Relaxed structures: amorphous SiO2/HfO2 with an oxide layer of 75% Yb and 25% B

Each slab has the added oxide between SiO2 below and HfO2 above. Learned potentials melted, quenched and relaxed it. DFT then relaxed only its middle, for up to 12 steps.

A slab (B2Hf24O108Si24Yb6), relaxed in r2SCAN:
164
Lattice="10.5 0 0 0 10.5 0 0 0 29" pbc="T T F"
O 5.556 5.339 5.406
O 2.915 6.08 5.433
O 3.831 10.454 5.445
O 4.749 7.971 5.526
O 6.627 9.704 5.549
O 1.243 9.675 5.68
Si 4.431 6.442 5.911
O 9.223 9.119 5.948
O 7.293 3.114 5.958
Si 5.069 9.499 5.985
O 1.045 4.351 6.066
O 0.517 7.113 6.065
Si 2.395 0.167 6.243
O 1.891 1.73 6.298
Si 1.555 5.878 6.322
O 9.864 2.401 6.369
Si 6.113 4.17 6.404
Si 0.204 8.68 6.456
Si 7.862 9.688 6.626
Si 0.844 2.901 6.803
Si 8.362 2.306 6.935
O 4.822 3.277 6.877
O 8.015 0.734 7.114
O 4.457 6.346 7.525
O 5.171 9.845 7.584
O 6.718 4.893 7.743
O 2.683 10.059 7.73
O 7.599 8.615 7.841
O 1.917 5.953 7.903
O 0.293 8.938 8.063
O 8.348 3.036 8.406
O 0.941 3.118 8.416
Si 4.509 2.993 8.456
Si 3.371 5.82 8.588
Si 4.021 10.445 8.566
O 3.85 1.557 8.655
Si 7.117 3.914 8.987
O 3.652 4.265 9.005
O 5.88 2.945 9.323
Si 7.866 8.494 9.414
O 8.416 6.994 9.57
O 10.08 4.937 9.7
Si 0.138 9.171 9.689
Si 0.438 3.575 9.868
O 3.441 6.761 9.891
O 9.035 9.499 9.887
O 4.22 9.889 10.051
O 0.832 0.054 10.29
O 7.585 4.674 10.319
O 6.551 8.733 10.292
Si 8.836 5.711 10.389
O 0.574 7.923 10.603
O 10.093 2.389 10.687
O 1.712 3.917 10.804
Si 5.338 9.389 11.126
Si 0.325 1.093 11.44
Si 3.939 6.69 11.401
O 5.038 5.577 11.721
O 9.171 5.931 11.95
O 4.611 8.13 11.916
O 5.775 10.454 12.209
O 1.463 1.817 12.347
Yb 0.631 6.811 12.338
O 6.805 2.98 12.432
Si 1.808 3.455 12.399
O 9.831 0.279 12.469
O 2.757 6.65 12.525
O 3.331 3.634 12.881
Yb 8.731 4.062 13.113
Hf 5.272 4.163 13.095
O 0.598 4.334 13.077
Yb 6.758 1.239 13.489
O 0.334 8.517 13.66
Si 9.795 9.799 13.78
O 7.118 5.116 13.862
O 8.206 9.308 13.904
Yb 4.2 7.33 14.121
O 8.616 2.12 14.29
O 5.296 2.414 14.584
O 4.818 5.451 14.655
O 6.126 7.865 14.85
Si 7.518 8.6 15.238
O 10.204 10.434 15.201
B 9.106 2.73 15.39
O 9.098 4.123 15.464
O 2.94 0.213 15.695
Hf 6.639 5.743 15.658
O 2.923 7.636 15.701
Yb 1.454 9.267 15.677
O 8.301 7.266 15.852
Si 5.016 2.939 16.094
O 3.476 3.415 16.336
O 7.493 9.709 16.395
O 6.201 3.953 16.456
O 9.527 2.155 16.57
B 2.526 4.118 17.012
O 5.202 1.736 17.232
O 5.337 6.356 17.247
Hf 3.731 0.235 17.434
Yb 9.015 0.29 17.439
O 1.321 3.505 17.395
O 10.235 8.913 17.418
O 2.706 5.412 17.471
O 4.886 9.076 17.533
Hf 9.289 3.983 17.605
O 10.4 5.775 17.623
Hf 3.579 7.382 17.632
O 7.848 5.463 17.744
O 2.345 9.145 17.673
Hf 9.071 7.232 17.821
O 7.95 2.838 18.514
O 2.431 0.893 18.758
O 7.412 0.268 18.87
O 7.452 7.639 18.944
Hf 6.181 5.798 18.973
Hf 6.257 2.086 19.052
Hf 1.321 5.477 19.107
Hf 0.944 9.09 19.099
Hf 6.184 9.226 19.068
Hf 1.325 2.395 19.188
O 2.206 7.278 19.184
O 10.364 0.39 19.358
O 5.411 3.957 19.427
O 4.956 0.401 19.536
O 10.239 3.901 19.476
O 4.915 7.363 19.535
O 10.161 7.515 19.57
O 2.414 3.901 19.711
O 0.885 2.17 21.165
O 6.135 2.17 21.163
O 0.886 5.67 21.167
O 6.136 5.672 21.165
O 0.889 9.165 21.17
O 6.136 9.168 21.166
O 3.608 2.178 21.359
O 8.857 2.169 21.357
O 3.607 5.681 21.361
O 8.859 5.673 21.361
O 3.608 9.175 21.361
O 8.86 9.169 21.36
Hf 4.723 0.426 21.647
Hf 9.974 0.42 21.648
Hf 4.723 3.929 21.647
Hf 9.973 3.921 21.648
Hf 4.726 7.427 21.649
Hf 9.977 7.421 21.653
Hf 2.138 2.176 22.749
Hf 7.386 2.169 22.748
Hf 2.138 5.677 22.753
Hf 7.388 5.671 22.75
Hf 2.14 9.174 22.754
Hf 7.389 9.169 22.75
O 0.842 0.426 23.123
O 6.091 0.424 23.122
O 0.842 3.926 23.123
O 6.092 3.925 23.121
O 0.847 7.421 23.128
O 6.096 7.422 23.123
O 3.284 0.428 23.172
O 8.533 0.42 23.172
O 3.284 3.928 23.173
O 8.533 3.918 23.171
O 3.29 7.428 23.18
O 8.538 7.422 23.178

A slab (B2Hf24O108Si24Yb6), relaxed in r2SCAN:
164
Lattice="10.5 0 0 0 10.5 0 0 0 29" pbc="T T F"
O 7.792 6.409 5.37
O 9.318 0.576 5.484
O 6.5 4.325 5.523
O 5.131 6.697 5.478
O 0.735 9.336 5.508
O 4.4 3.028 5.561
O 9.634 3.344 5.654
O 1.735 3.892 5.745
O 7.236 1.981 5.809
O 2.828 7.731 5.767
Si 6.416 5.857 5.945
O 10.344 5.91 5.861
Si 8.843 1.992 6.144
Si 5.953 2.95 6.125
O 9.013 8.357 6.124
Si 9.833 9.723 6.22
Si 0.259 4.372 6.265
Si 9.035 6.769 6.326
Si 2.049 9.017 6.365
Si 3.193 3.701 6.474
O 2.794 10.474 6.473
Si 3.943 6.858 6.581
O 3.531 5.275 6.955
O 3.059 2.506 7.596
O 6.294 5.914 7.574
O 9.304 1.963 7.713
O 5.747 2.725 7.714
Si 2.815 0.906 7.825
O 4.352 7.884 7.817
O 1.593 8.544 7.848
O 9.842 10.011 7.82
O 0.318 4.396 7.892
O 8.743 6.346 7.898
Si 10.226 0.905 8.547
O 1.346 0.961 8.516
O 3.918 0.04 8.711
Si 7.461 5.685 8.676
O 7.516 4.09 8.993
Si 4.234 8.949 9.046
Si 6.206 3.147 9.18
O 1.535 6.3 9.254
Si 0.632 4.95 9.372
Si 1.643 7.91 9.352
O 5.625 8.804 9.799
O 6.6 1.83 10.01
O 5.017 3.888 10.01
O 3.054 8.37 9.989
O 9.796 1.026 10.082
O 1.334 3.759 10.207
O 9.821 5.341 10.213
O 7.501 6.332 10.2
O 0.542 8.507 10.381
O 7.899 9.716 10.436
Si 8.879 0.264 11.126
Si 6.471 9.219 11.084
Si 8.765 6.027 11.21
Si 6.462 1.516 11.596
Si 4.683 3.944 11.611
O 5.774 0.069 11.767
Si 1.569 3.394 11.783
Si 0.092 8.444 11.946
O 3.164 3.592 11.979
O 9.45 7.292 11.977
O 8.043 1.327 12.059
O 6.736 8.175 12.229
O 9.842 9.95 12.197
O 1.14 1.935 12.271
O 5.657 2.729 12.303
O 5.178 5.25 12.348
O 8.509 4.929 12.446
O 0.686 4.476 12.671
O 1.179 8.451 13.108
Si 9.791 4.518 13.487
Yb 0.156 0.87 13.708
O 4.23 8.606 13.949
O 9.542 2.937 14.004
Yb 6.271 4.779 14.011
Yb 6.257 8.429 14.189
B 8.393 2.33 14.602
O 9.714 5.536 14.697
Hf 2.531 8.572 14.707
O 7.258 2.987 14.789
O 7.034 6.563 14.842
O 8.731 0.987 14.878
O 1.565 0.04 15.018
O 6.518 10.415 15.059
O 8.537 9.062 15.399
O 2.408 6.824 15.462
O 4.868 4.759 15.63
B 7.933 10.361 15.561
Hf 8.719 6.733 15.991
O 1.659 4.135 16.505
Hf 3.106 5.373 16.568
O 3.431 9.445 16.621
Hf 5.789 0.917 16.65
Hf 2.184 0.541 16.85
O 3.906 1.742 16.909
O 7.792 0.236 17.013
O 10.342 7.396 17.113
O 8.178 5.263 17.211
Yb 6.213 4.417 17.281
O 6.779 2.423 17.417
O 7.702 7.686 17.621
O 0.77 1.816 17.66
O 4.195 7.048 17.658
Yb 9.175 9.248 17.727
O 0.808 9.776 17.944
O 4.235 4.215 18.261
O 5.404 0.195 18.443
Yb 0.745 3.947 18.373
O 2.146 5.702 18.598
Hf 4.058 9.039 18.579
O 2.824 0.391 18.941
Hf 0.731 7.138 18.922
Hf 4.064 2.163 19.008
Hf 7.785 1.667 19.116
O 9.963 5.563 19.123
Hf 8.094 6.41 19.064
O 6.282 5.502 19.169
O 9.197 0.24 19.312
Hf 0.639 0.785 19.311
Hf 4.369 6.068 19.32
O 9.314 2.829 19.498
O 2.259 2.86 19.632
O 9.423 8.044 19.608
O 5.474 8.063 19.625
O 2.488 8.169 19.595
O 5.933 2.627 19.698
O 0.628 1.609 21.227
O 4.125 1.61 21.227
O 7.626 1.611 21.229
O 0.628 6.861 21.219
O 4.128 6.862 21.219
O 7.629 6.861 21.221
O 0.628 4.136 21.417
O 4.125 4.136 21.414
O 7.626 4.138 21.417
O 0.627 9.388 21.417
O 4.133 9.389 21.416
O 7.631 9.39 21.413
Hf 2.376 3.019 21.709
Hf 5.875 3.022 21.706
Hf 9.376 3.021 21.708
Hf 2.38 8.273 21.7
Hf 5.881 8.273 21.7
Hf 9.378 8.272 21.703
Hf 0.628 0.356 22.811
Hf 4.13 0.356 22.81
Hf 7.63 0.357 22.81
Hf 0.629 5.609 22.804
Hf 4.127 5.609 22.802
Hf 7.628 5.609 22.804
O 2.376 1.649 23.185
O 5.873 1.653 23.183
O 9.38 1.651 23.183
O 2.378 4.459 23.234
O 5.875 4.463 23.229
O 9.377 4.461 23.232
O 2.376 6.901 23.172
O 5.878 6.904 23.174
O 9.38 6.902 23.176
O 2.381 9.707 23.23
O 5.883 9.71 23.232
O 9.376 9.708 23.235

A slab (B2Hf24O108Si24Yb6), relaxed in r2SCAN:
164
Lattice="10.5 0 0 0 10.5 0 0 0 29" pbc="T T F"
O 3.676 7.601 5.288
O 3.082 10.198 5.421
O 5.307 5.463 5.503
O 2.122 2.226 5.584
O 2.661 4.949 5.578
O 0.123 4.007 5.779
O 5.762 9.239 5.794
Si 3.829 6.07 5.885
O 0.396 0.261 6.012
O 7.866 4.524 6.036
O 7.292 7.121 6.028
Si 4.127 9.036 5.966
O 8.884 2.026 6.137
Si 1.704 3.715 6.141
O 8.358 9.813 6.091
Si 1.979 0.696 6.16
Si 6.698 5.622 6.383
Si 9.169 3.607 6.462
Si 7.172 8.71 6.46
Si 9.377 0.523 6.59
O 3.804 6.419 7.467
O 4.008 9.13 7.583
O 1.901 3.538 7.743
O 2.336 0.606 7.755
O 6.119 5.39 7.935
O 9.402 3.874 8.047
O 7.287 8.563 8.094
O 9.405 0.626 8.216
O 8.967 6.445 8.33
Si 3.455 10.267 8.579
Si 4.685 5.792 8.659
Si 9.754 5.168 8.951
O 0.86 5.498 9.004
Si 8.414 7.812 9.005
O 4.608 0.813 9.101
Si 2.04 4.353 9.13
O 3.619 4.766 9.313
O 7.259 0.454 9.586
O 4.96 7.102 9.555
Si 8.88 0.164 9.684
O 9.267 9.02 9.652
O 3.33 9.28 9.96
Si 5.853 0.987 10.148
O 7.511 7.179 10.235
O 5.918 2.565 10.54
O 1.673 3.524 10.452
O 9.176 5.007 10.465
Si 4.082 7.989 10.614
O 9.509 0.935 10.92
O 5.69 5.125 11.023
Si 6.354 6.629 11.181
O 2.943 7.077 11.284
O 5.455 0.107 11.439
Si 5.378 3.609 11.658
O 5.347 7.839 11.727
O 3.806 3.421 11.948
Si 2.193 3.556 12.018
Si 9.012 5.345 12.041
O 7.43 6.127 12.445
O 9.992 6.531 12.485
O 1.913 5.079 12.62
B 5.941 10.09 12.614
Yb 9.835 2.035 12.695
Si 2.409 6.59 12.739
O 1.394 2.43 12.781
O 7.266 9.852 12.829
O 9.061 4.009 12.864
O 6.097 3.335 13.083
O 1.413 7.878 13.117
O 5.02 9.929 13.603
Si 10.365 7.547 13.718
O 9.542 8.908 13.695
B 7.242 6.244 13.909
O 3.477 6.861 13.943
Si 8.328 9.908 14.114
O 8.877 0.91 14.152
Yb 3.101 9.134 14.178
O 6.045 5.895 14.446
O 8.339 6.571 14.539
Hf 6.051 3.708 15.015
O 0.252 6.971 15.189
O 3.511 0.485 15.376
O 7.519 9.443 15.465
O 1.351 9.668 15.466
O 0.334 4.073 15.693
O 7.827 4.085 15.682
Hf 4.422 6.455 15.734
Yb 5.621 10.488 15.651
O 4.303 4.418 15.761
Hf 9.455 5.34 15.844
O 4.34 8.535 15.808
Si 2.272 0.182 16.335
O 5.82 2.127 16.269
Yb 0.488 8.224 17.086
O 1.892 1.466 17.196
O 3.022 6.795 17.206
O 9.133 7.023 17.25
O 5.8 7.072 17.368
O 9.384 1.828 17.572
Yb 0.571 3.17 17.643
O 2.562 9.64 17.635
Hf 4.237 3.355 17.72
O 5.931 4.401 17.715
O 9.38 4.584 17.749
O 9.395 9.551 17.678
O 5.873 9.705 17.654
Yb 7.751 3.181 17.788
O 2.48 4.202 17.79
Hf 7.704 8.451 17.789
Hf 4.207 8.359 18.037
O 4.231 1.611 18.742
O 0.775 6.93 18.791
Hf 9.429 0.558 19.08
Hf 2.411 5.721 19.111
Hf 2.191 0.545 19.239
O 7.436 1.634 19.197
Hf 5.987 5.784 19.189
Hf 9.472 5.916 19.2
Hf 5.88 0.481 19.262
O 7.644 7.04 19.264
O 0.664 1.744 19.445
O 4.189 6.941 19.45
O 4.237 4.385 19.576
O 7.619 9.636 19.554
O 0.705 9.731 19.601
O 7.674 4.514 19.652
O 0.655 4.577 19.654
O 4.164 9.672 19.66
O 2.417 0.356 21.264
O 5.917 0.359 21.258
O 9.408 0.358 21.26
O 2.419 5.608 21.268
O 5.921 5.611 21.27
O 9.411 5.609 21.272
O 2.422 3.079 21.457
O 5.918 3.082 21.462
O 9.417 3.082 21.46
O 2.42 8.329 21.46
O 5.923 8.328 21.463
O 9.419 8.329 21.46
Hf 0.67 4.196 21.749
Hf 0.669 9.444 21.745
Hf 4.172 9.443 21.744
Hf 7.67 9.445 21.744
Hf 4.17 4.195 21.751
Hf 7.668 4.199 21.754
Hf 2.419 1.606 22.847
Hf 5.918 1.605 22.847
Hf 9.416 1.608 22.846
Hf 2.421 6.859 22.852
Hf 5.922 6.858 22.856
Hf 9.419 6.859 22.856
O 0.662 0.311 23.216
O 4.172 0.309 23.217
O 7.665 0.312 23.218
O 0.671 5.562 23.224
O 4.17 5.561 23.226
O 7.667 5.562 23.234
O 0.67 2.752 23.269
O 4.167 2.751 23.276
O 7.668 2.754 23.276
O 0.67 8.004 23.274
O 4.171 8.003 23.274
O 7.672 8.007 23.278

A slab (B2Hf24O108Si24Yb6), relaxed in r2SCAN:
164
Lattice="10.5 0 0 0 10.5 0 0 0 29" pbc="T T F"
O 2.317 4.683 5.188
O 4.77 3.497 5.381
O 10.159 4.002 5.35
O 4.715 6.122 5.458
O 7.372 3.883 5.74
Si 3.841 4.795 5.78
O 1.594 2.268 5.962
Si 1.159 3.825 5.976
O 6.919 7.622 5.992
O 6.469 1.469 6.213
O 2.811 0.039 6.334
Si 6.066 3.047 6.264
Si 8.874 3.632 6.302
O 8.157 9.908 6.335
Si 5.41 7.195 6.468
O 4.389 8.449 6.536
O 8.982 2.022 6.595
O 9.612 7.793 6.749
Si 7.846 0.887 6.891
Si 8.081 8.376 6.876
Si 2.26 1.358 7.11
Si 3.17 9.232 7.227
O 3.602 4.779 7.379
O 1.856 8.238 7.394
O 1.033 4.197 7.563
O 8.996 4.578 7.624
O 5.712 3.369 7.836
O 3.384 2.216 7.923
Si 0.318 7.854 7.869
O 5.585 6.609 7.983
O 1.217 0.791 8.213
Si 4.162 3.597 8.322
O 7.567 8.204 8.435
O 7.768 0.681 8.476
Si 10.361 4.846 8.477
O 0.245 6.421 8.643
O 3.718 9.927 8.604
O 10.392 9.069 8.846
Si 6.597 7.126 9.18
Si 0.592 10.433 9.394
O 10.378 3.888 9.784
O 4.087 3.797 9.901
Si 7.289 1.21 9.996
O 7.598 6.109 10.041
O 10.226 1.034 10.156
O 5.752 1.757 10.171
Si 3.324 10.309 10.15
O 8.18 2.565 10.257
O 5.593 7.715 10.282
O 1.782 9.723 10.302
O 3.233 1.379 10.52
Si 9.761 2.569 10.52
Si 4.436 2.448 10.782
O 7.5 0.118 11.13
O 8.847 8.114 11.24
O 4.336 9.717 11.233
Si 8.427 6.534 11.401
Si 4.92 8.263 11.642
O 9.915 5.937 11.804
Yb 0.45 8.033 11.922
O 3.548 7.42 11.994
O 10.138 2.679 12.071
O 4.426 3.031 12.295
O 0.599 9.997 12.607
O 2.13 3.321 12.707
B 3.386 3.833 12.744
Yb 7.904 9.387 12.706
O 7.672 6.212 12.829
O 5.975 8.276 12.852
O 3.591 5.113 13.124
Si 0.665 2.99 13.269
B 0.123 0.417 13.432
Si 3.16 6.649 13.393
O 1.563 6.967 13.582
O 9.3 0.339 13.846
O 9.72 7.948 13.752
O 0.891 1.496 13.999
Hf 9.473 5.838 13.959
O 0.018 4.135 14.155
O 4.013 7.199 14.628
O 6.635 1.778 14.708
Yb 6.16 6.694 14.725
O 7.122 9.792 14.791
O 2.116 9.514 15.024
Hf 0.753 8.179 15.243
Si 6.031 0.426 15.346
O 8.026 5.399 15.302
O 4.541 10.457 15.254
O 5.343 4.84 15.362
Hf 8.624 0.372 15.722
Yb 2.627 0.992 15.669
O 10.285 6.409 15.735
O 3.624 2.837 15.793
Yb 7.184 3.501 15.81
O 9.098 2.24 15.989
O 9.903 9.415 16.308
Yb 3.816 8.608 16.392
Si 4.377 4.075 16.483
O 5.882 7.743 16.596
O 6.722 0.559 16.893
O 1.837 7.757 16.916
O 1.11 1.299 17.21
O 5.722 3.633 17.41
Hf 9.466 5.689 17.403
O 3.367 4.854 17.498
O 3.241 10.382 17.566
O 0.474 4.258 17.66
Hf 10.067 2.438 17.796
O 8.453 3.776 17.925
O 7.636 6.11 18.102
O 9.021 0.702 18.335
Hf 9.767 9.165 18.291
O 10.19 7.248 18.393
O 3.99 7.751 18.498
O 7.881 8.911 18.526
Hf 6.157 7.6 18.564
Hf 7.017 0.434 18.947
Hf 2.264 0.846 18.93
Hf 2.155 4.069 18.899
Hf 2.089 7.593 18.902
O 3.317 2.45 19.016
Hf 6.793 4.249 18.994
O 1.023 9.432 19.38
O 6.402 2.28 19.513
O 0.753 2.399 19.498
O 1.491 5.849 19.55
O 5.78 9.497 19.5
O 5.712 5.827 19.555
O 2.117 0.626 21.12
O 7.368 0.619 21.128
O 2.115 4.128 21.125
O 7.365 4.125 21.128
O 2.11 7.635 21.122
O 7.362 7.624 21.127
O 4.842 0.626 21.321
O 10.091 0.627 21.315
O 4.842 4.126 21.322
O 10.089 4.128 21.316
O 4.837 7.626 21.319
O 10.086 7.628 21.316
Hf 0.707 2.377 21.605
Hf 5.957 2.375 21.614
Hf 0.704 5.879 21.607
Hf 5.954 5.878 21.612
Hf 0.706 9.377 21.604
Hf 5.955 9.376 21.612
Hf 3.37 0.624 22.706
Hf 8.625 0.623 22.708
Hf 3.37 4.125 22.709
Hf 8.622 4.125 22.709
Hf 3.367 7.627 22.707
Hf 8.62 7.626 22.708
O 2.078 2.378 23.077
O 4.519 2.375 23.134
O 7.331 2.377 23.083
O 9.771 2.374 23.129
O 2.075 5.881 23.078
O 4.515 5.876 23.135
O 7.328 5.878 23.082
O 9.768 5.877 23.131
O 2.077 9.382 23.078
O 4.518 9.374 23.134
O 7.328 9.375 23.085
O 9.77 9.376 23.131

A slab (B2Hf24O108Si24Yb6), relaxed in r2SCAN:
164
Lattice="10.5 0 0 0 10.5 0 0 0 29" pbc="T T F"
O 1.498 8.148 5.173
O 4.139 8.991 5.302
O 9.318 9.075 5.275
O 6.758 9.815 5.542
O 3.448 6.298 5.593
Si 2.994 7.885 5.776
Si 0.307 8.926 5.964
O 0.81 10.486 6.067
Si 5.265 9.789 6.229
Si 8.231 9.89 6.201
O 5.073 0.924 6.403
O 8.931 0.849 6.592
O 4.364 3.748 6.633
O 0.397 2.699 6.845
Si 3.603 5.219 6.853
Si 0.012 1.104 6.955
Si 4.455 2.186 7.24
O 2.082 4.79 7.284
O 2.952 1.601 7.438
O 2.825 8.132 7.383
O 10.45 8.149 7.382
O 5.263 8.869 7.606
O 8.076 9.159 7.634
Si 1.056 3.74 7.954
O 4.382 6.175 7.961
O 8.307 6.559 8.053
Si 4.171 7.804 8.242
Si 9.045 8.014 8.212
O 0.596 0.721 8.454
O 5.297 2.321 8.639
Si 2.056 1.378 8.772
O 6.665 4.502 8.754
O 10.365 4.466 8.76
Si 7.244 5.96 9.149
O 1.79 2.905 9.184
O 6.022 7.05 9.527
O 2.86 0.318 9.634
Si 5.881 3.379 9.679
O 9.19 8.264 9.799
O 3.931 8.316 9.908
O 4.589 4.061 10.312
Si 0.571 4.828 10.328
O 2.187 5.044 10.486
O 8.003 5.963 10.606
O 0.087 6.312 10.684
O 6.818 2.672 10.763
Si 3.33 9.85 10.793
Si 9.233 7.116 10.947
Si 5.145 7.452 10.863
Si 3.56 4.783 11.315
O 0.092 3.743 11.391
O 4.297 6.257 11.51
O 4.668 10.286 11.451
O 2.129 9.562 11.834
O 6.014 8.048 12.044
O 8.887 2.058 12.239
O 1.095 1.436 12.252
Si 7.335 2.602 12.323
O 8.851 7.506 12.406
Si 10.41 2.546 12.464
O 3.505 4.056 12.721
Yb 7.161 6.234 12.864
O 7.186 4.095 12.961
Si 1.707 0.132 13.065
O 6.54 1.519 13.258
Yb 5.248 9.95 13.42
O 3.119 0.317 13.893
O 0.085 3.108 13.961
O 0.493 10.124 13.975
O 0.517 6.89 14.366
O 4.51 8.177 14.434
O 5.531 5.98 14.608
O 8.322 6.383 14.595
B 4.432 6.875 14.601
B 9.729 10.161 14.56
Yb 4.17 4.027 14.696
O 3.203 6.102 14.749
O 9.147 8.916 14.774
O 9.031 0.738 14.937
Si 9.566 7.372 14.965
Si 1.645 6.245 15.35
O 5.493 0.326 15.405
Yb 7.18 1.608 15.415
Si 0.04 3.498 15.505
O 1.216 4.681 15.608
O 3.015 2.578 15.675
Hf 3.598 0.689 15.991
O 5.978 3.468 15.955
O 8.997 3.899 15.968
Yb 7.248 5.314 16.066
O 2.187 9.992 16.517
O 9.603 7.17 16.582
O 0.33 2.427 16.709
O 1.778 7.077 16.68
O 7.451 1.869 17.686
O 7.182 6.962 17.72
O 4.132 1.815 17.77
Yb 2.238 3.195 17.757
Hf 2.428 8.521 17.847
O 4.087 4.472 17.851
O 4.137 7.248 17.911
O 7.461 9.566 17.938
O 4.269 9.758 17.889
O 7.475 4.386 18
Hf 9.245 3.211 18.08
O 0.385 4.442 18.09
Hf 9.074 8.303 18.098
Hf 5.702 3.116 18.153
O 0.385 9.167 18.175
Hf 5.744 8.328 18.393
O 2.031 1.534 19.161
O 9.471 1.537 19.192
Hf 7.532 0.519 19.366
Hf 3.981 0.557 19.418
Hf 3.916 5.788 19.384
O 9.271 6.836 19.424
O 2.102 6.926 19.361
Hf 0.532 0.221 19.473
Hf 0.563 5.712 19.537
Hf 7.428 5.736 19.498
O 5.789 1.649 19.624
O 5.744 6.913 19.836
O 2.365 9.618 19.842
O 9.129 4.298 19.919
O 2.287 4.429 19.897
O 5.736 4.369 19.856
O 9.133 9.629 19.932
O 5.777 9.651 19.939
O 0.494 0.276 21.548
O 3.979 0.268 21.543
O 7.499 0.27 21.548
O 0.496 5.525 21.543
O 3.996 5.521 21.546
O 7.477 5.524 21.548
O 0.49 3.002 21.746
O 3.988 2.992 21.73
O 7.484 2.998 21.736
O 0.494 8.248 21.735
O 3.992 8.244 21.737
O 7.496 8.248 21.745
Hf 2.242 4.115 22.027
Hf 5.734 4.117 22.031
Hf 9.237 4.113 22.028
Hf 2.243 9.366 22.029
Hf 5.742 9.359 22.027
Hf 9.246 9.367 22.035
Hf 0.49 1.529 23.132
Hf 3.986 1.528 23.124
Hf 7.487 1.531 23.126
Hf 0.494 6.781 23.126
Hf 3.991 6.778 23.13
Hf 7.491 6.777 23.132
O 2.238 0.237 23.504
O 5.737 0.237 23.491
O 9.244 0.239 23.506
O 2.244 5.488 23.498
O 5.737 5.485 23.509
O 9.239 5.488 23.494
O 2.244 2.68 23.555
O 5.734 2.678 23.555
O 9.232 2.678 23.554
O 2.241 7.93 23.556
O 5.741 7.928 23.557
O 9.246 7.928 23.558

A slab (B2Hf24O108Si24Yb6), relaxed in r2SCAN:
164
Lattice="10.5 0 0 0 10.5 0 0 0 29" pbc="T T F"
O 9.98 6.447 5.165
O 8.835 9.25 5.186
O 1.002 4.284 5.512
O 8.344 1.584 5.593
Si 9.176 7.733 5.804
O 3.7 4.014 5.929
O 8.813 4.104 5.907
O 4.013 0.08 5.967
O 2.123 1.965 6.032
Si 10.143 5.045 6.006
O 7.734 7.048 5.996
O 5.351 8.254 5.96
Si 8.335 0.041 6.115
O 6.27 3.27 6.177
Si 2.203 3.553 6.337
Si 7.845 2.907 6.428
O 1.362 9.98 6.391
O 5.545 5.747 6.547
O 6.756 10.362 6.454
Si 2.582 0.539 6.619
Si 5.262 9.753 6.583
Si 5.084 4.227 6.745
Si 6.294 7.138 6.677
O 10.095 8.07 7.101
O 9.394 0.018 7.37
Si 0.196 9.522 7.456
O 10.331 5.324 7.608
O 1.98 3.914 7.925
O 7.871 2.614 8.043
O 2.798 0.661 8.219
O 6.611 7.559 8.224
O 4.989 9.603 8.17
O 4.756 4.007 8.315
Si 0.583 4.335 8.655
O 10.26 2.956 8.828
O 4.283 6.874 8.879
O 0.914 9.46 8.905
Si 5.317 8.176 9.003
Si 8.758 2.709 9.391
Si 4.629 5.315 9.383
Si 2.007 0.018 9.48
O 0.869 5.14 10.01
O 6.063 5.462 10.116
O 8.276 4.031 10.183
O 1.329 1.252 10.274
O 8.743 1.475 10.439
O 3.481 4.974 10.445
O 5.677 8.446 10.541
O 2.925 9.749 10.581
Si 7.039 4.595 11.066
Si 2.034 4.925 11.113
Si 1.533 1.926 11.725
O 1.876 3.465 11.749
O 6.203 3.46 11.809
O 9.512 9.838 11.799
Si 9.229 0.896 11.901
O 7.804 5.648 12.114
Si 5.534 8.474 12.148
Si 3.187 10.133 12.146
O 1.76 5.961 12.293
O 2.828 1.208 12.398
O 0.068 1.796 12.439
O 4.753 9.895 12.463
O 4.647 7.246 12.738
Yb 9.049 8.102 12.805
O 6.933 8.514 12.937
O 8.257 1.363 13.125
O 2.208 9.36 13.159
B 8.163 5.268 13.408
Yb 6.486 2.391 13.519
O 8.077 3.96 13.848
Si 1.532 6.01 13.904
O 0.467 7.246 14.066
O 8.563 6.23 14.266
Si 4.513 6.822 14.338
B 1.89 9.975 14.369
O 0.739 0.179 14.591
O 0.916 4.664 14.598
O 2.988 6.286 14.581
Yb 9.688 2.546 14.664
O 8.902 8.959 14.671
O 5.655 5.796 14.799
O 6.281 0.506 15.1
O 4.739 8.197 15.208
Yb 6.854 8.906 15.203
O 2.755 9.958 15.445
O 6.31 3.028 15.617
Hf 9.9 7.608 15.764
Yb 7.266 5.054 16.025
O 0.762 2.333 16.142
Si 6.762 1.584 16.231
O 8.409 1.611 16.288
O 9.255 4.006 16.401
Hf 1.099 0.386 16.623
O 8.066 7.182 16.578
Hf 0.847 4.368 16.715
O 0.556 8.915 16.699
O 0.391 6.32 16.998
Hf 4.103 9.265 16.975
O 6.125 8.872 17.245
O 2.813 0.367 17.67
O 6.186 1.239 17.68
O 2.596 4.736 17.666
O 3.067 7.727 17.688
O 6.098 5.832 17.808
O 10.116 0.658 18.097
Hf 9.121 2.583 18.128
Hf 4.15 6.012 18.306
Hf 7.475 7.699 18.448
O 0.254 3.646 18.538
Hf 1.029 7.649 18.475
O 7.571 3.698 18.658
O 9.536 8.19 18.669
O 4.566 9.663 19.022
Hf 6.184 0.359 19.408
O 4.446 4.356 19.454
O 1.195 9.43 19.547
O 7.636 9.434 19.477
Hf 2.867 0.167 19.667
Yb 2.122 3.97 19.686
Hf 9.615 10.028 19.659
O 8.285 1.332 19.838
Hf 6.409 4.824 19.771
O 1.419 6.303 19.82
O 7.804 6.37 19.863
O 4.911 6.795 19.91
O 4.593 1.434 20.037
O 1.601 1.732 19.951
O 2.935 3.099 21.549
O 9.936 3.1 21.545
O 6.439 3.103 21.551
O 9.941 8.35 21.558
O 2.95 8.353 21.556
O 6.446 8.354 21.561
O 2.941 0.577 21.746
O 9.941 0.576 21.74
O 2.941 5.83 21.743
O 9.941 5.829 21.744
O 6.441 0.58 21.752
O 6.441 5.83 21.751
Hf 1.19 1.694 22.03
Hf 4.69 1.695 22.037
Hf 8.192 1.695 22.033
Hf 1.192 6.945 22.038
Hf 4.693 6.946 22.043
Hf 8.193 6.949 22.043
Hf 2.937 4.359 23.13
Hf 6.439 4.36 23.135
Hf 9.939 4.358 23.128
Hf 2.942 9.611 23.137
Hf 6.443 9.612 23.142
Hf 9.943 9.613 23.136
O 1.188 3.07 23.499
O 4.688 3.069 23.504
O 8.19 3.071 23.502
O 1.195 8.32 23.507
O 4.693 8.322 23.512
O 8.193 8.322 23.515
O 1.189 0.263 23.561
O 4.689 0.262 23.566
O 8.196 0.263 23.563
O 1.19 5.509 23.559
O 4.687 5.509 23.566
O 8.192 5.51 23.563
